Relaxed surfaces of MgPdTe (F-43m)

Miller indices refer to the conventional cell with roughly a = 6.4 Å. A slab's termination, or an adsorbate's site, needn't be the most stable one. Unless it was free, the lattice is the bulk crystal's, which may come from another functional.

A (310) slab (11 Mg, 11 Pd and 11 Te atoms), relaxed in r2SCAN:
33
Lattice="6.3609 0 0 0 10.0574 0 0 0 24.3774" pbc="T T F"
Te 6.211 7.081 7.128
Mg 3.267 7.063 7.429
Pd 4.741 1.675 7.704
Te 3.002 9.875 8.005
Pd 1.552 5.243 8.283
Mg 0.091 9.802 8.274
Te 0.093 3.05 9.008
Mg 3.117 3.06 9.225
Pd 4.768 8.092 9.395
Pd 1.595 1.032 10.202
Te 3.208 5.986 10.209
Mg 6.332 6.097 10.164
Pd 4.857 3.981 11.099
Mg 3.185 9.144 11.206
Te 0.04 9.08 11.278
Mg 0.042 2.011 12.189
Te 3.238 2.011 12.189
Pd 1.639 7.04 12.189
Te 0.04 5 13.099
Mg 3.185 4.936 13.172
Pd 4.857 0.042 13.279
Pd 1.595 2.991 14.176
Mg 6.332 7.983 14.213
Te 3.208 8.094 14.168
Pd 4.768 5.988 14.982
Mg 3.117 0.963 15.153
Te 0.093 0.973 15.369
Mg 0.091 4.278 16.103
Pd 1.552 8.837 16.094
Te 3.002 4.206 16.372
Pd 4.741 2.348 16.674
Mg 3.267 7.017 16.949
Te 6.211 7 17.25
